Relaxed point defects in SiI2 (P63/m)

Each is one defect in a periodic cell, named by the atoms that it adds and removes. Nearby atoms may have rearranged, and its site needn't be the most stable one. Unless it was free, the lattice is the bulk crystal's, which may come from another functional.

One interstitial H atom (HI36Si18, charge +1), relaxed in r2SCAN+rVV10:
55
Lattice="0 0 12.2769 16.2474 0 0 8.1237 14.0706 0" pbc="T T T"
H 7.955 0.134 0.213
I 5.825 4.814 0.937
I 18.741 12.62 0.882
I 18.051 5.307 1.001
Si 3.972 6.435 0.964
I 9.399 6.406 1.013
Si 11.652 7.374 1.04
I 11.532 9.819 1.106
I 9.781 2.503 1.309
Si 9.038 0.236 1.516
I 5.728 1.314 2.791
I 14.988 7.651 3.048
Si 20.388 7.657 3.016
I 6.302 8.799 3.039
I 18.525 9.257 3.04
Si 12.713 6.74 3.09
I 12.809 4.294 3.185
I 15.108 11.537 3.213
Si 15.7 13.894 3.327
I 18.915 13.126 5.026
I 5.826 4.828 5.055
I 18.054 5.307 5.102
Si 3.974 6.436 5.062
I 9.37 6.596 5.105
Si 11.676 7.428 5.133
I 11.709 9.875 5.198
Si 8.726 0.335 5.324
I 9.155 2.735 5.382
I 5.408 1.036 6.937
Si 20.395 7.677 7.102
I 6.331 8.775 7.14
I 18.573 9.322 7.1
Si 12.692 6.695 7.174
I 14.996 7.535 7.157
Si 15.597 13.841 7.242
I 12.663 4.248 7.252
I 15.175 11.438 7.291
I 5.804 4.807 9.129
Si 3.97 6.439 9.142
I 18.755 13.022 9.147
I 18.047 5.314 9.193
I 9.369 6.53 9.198
Si 11.661 7.398 9.215
Si 8.603 0.288 9.257
I 11.629 9.847 9.276
I 9.071 2.662 9.517
I 5.24 1.071 11.04
Si 15.339 13.768 11.075
I 14.98 7.615 11.243
Si 20.387 7.661 11.192
I 6.292 8.818 11.234
I 18.512 9.256 11.173
I 12.793 4.27 11.325
Si 12.696 6.717 11.265
I 14.967 11.417 11.384

One interstitial H atom (HI36Si18, charge -1), loosely relaxed in r2SCAN+rVV10:
55
Lattice="0 0 12.2769 16.2474 0 0 8.1237 14.0706 0" pbc="T T T"
I 8.827 2.885 0.721
I 18.898 12.709 0.723
I 5.781 4.807 0.983
I 18.01 5.25 1.005
Si 3.93 6.401 1.007
I 9.324 6.908 1.029
Si 11.7 7.477 1.01
I 12.053 9.897 0.993
Si 9.079 0.414 1.488
H 10.132 0.918 2.395
I 5.417 0.877 3.002
I 12.305 4.199 3.015
I 18.457 9.227 3.035
Si 12.61 6.627 3.053
I 14.975 7.262 3.089
Si 20.308 7.632 3.053
I 6.226 8.788 3.067
I 15.263 11.352 3.09
Si 15.697 13.776 3.24
I 9.033 2.618 4.996
I 18.848 13.006 4.96
I 5.768 4.747 5.058
I 18.016 5.271 5.112
Si 3.953 6.39 5.097
I 9.325 6.606 5.132
Si 11.644 7.4 5.104
I 11.753 9.848 5.076
Si 8.63 0.199 5.319
I 5.499 1 7.137
I 12.535 4.221 7.129
Si 20.357 7.622 7.147
I 6.293 8.74 7.148
I 18.542 9.268 7.122
Si 12.654 6.67 7.151
I 14.98 7.448 7.154
I 15.26 11.4 7.208
Si 15.726 13.813 7.436
I 9.17 2.67 9.021
I 18.962 13.09 8.995
I 5.852 4.794 9.176
I 18.076 5.206 9.187
Si 3.985 6.38 9.192
I 9.347 6.663 9.231
Si 11.675 7.427 9.204
I 11.829 9.872 9.189
Si 8.751 0.272 9.471
I 5.67 1.025 11.193
I 12.505 4.235 11.243
Si 12.67 6.676 11.248
I 14.997 7.436 11.248
Si 20.304 7.628 11.234
I 6.201 8.823 11.241
I 18.439 9.204 11.182
I 15.374 11.502 11.272
Si 15.973 13.923 11.662

One interstitial H atom (HI36Si18, atomic moments summing to 0.5 μB), loosely relaxed in r2SCAN+rVV10:
55
Lattice="0 0 12.2769 16.2474 0 0 8.1237 14.0706 0" pbc="T T T"
H 8.19 0.034 0.124
I 5.816 4.818 0.943
I 18.038 5.295 1.01
Si 3.961 6.429 0.961
I 9.407 6.505 1.036
Si 11.681 7.419 1.059
I 11.625 9.867 1.119
I 19.342 12.8 1.206
Si 9.277 0.195 1.346
I 9.888 2.546 1.297
I 5.99 1.262 2.616
Si 20.373 7.655 3.012
I 6.292 8.799 3.036
Si 12.762 6.781 3.103
I 15.01 7.755 3.056
I 18.538 9.275 3.054
I 15.346 11.55 3.139
I 12.962 4.345 3.19
Si 16.016 13.9 3.191
I 5.829 4.828 5.057
I 18.049 5.297 5.097
Si 3.973 6.431 5.06
I 9.394 6.653 5.09
Si 11.708 7.461 5.145
I 11.785 9.909 5.208
Si 8.774 0.332 5.299
I 9.159 2.746 5.382
I 19.003 13.153 5.376
I 5.306 0.992 6.756
Si 20.363 7.673 7.103
I 6.307 8.768 7.144
I 18.545 9.319 7.118
Si 15.519 13.839 7.118
I 12.559 4.245 7.248
Si 12.672 6.692 7.195
I 14.994 7.477 7.165
I 15.147 11.418 7.188
I 5.739 4.792 9.15
Si 3.931 6.44 9.146
Si 8.262 0.269 9.234
I 18.004 5.316 9.189
I 9.356 6.542 9.203
Si 11.646 7.416 9.236
I 11.628 9.863 9.285
I 8.789 2.648 9.525
I 18.443 13.032 9.494
I 4.736 0.782 10.911
Si 15.07 13.787 11.089
I 14.996 7.499 11.249
Si 20.34 7.668 11.194
I 6.268 8.793 11.232
I 18.499 9.29 11.211
I 12.646 4.261 11.312
Si 12.68 6.708 11.278
I 14.92 11.36 11.329
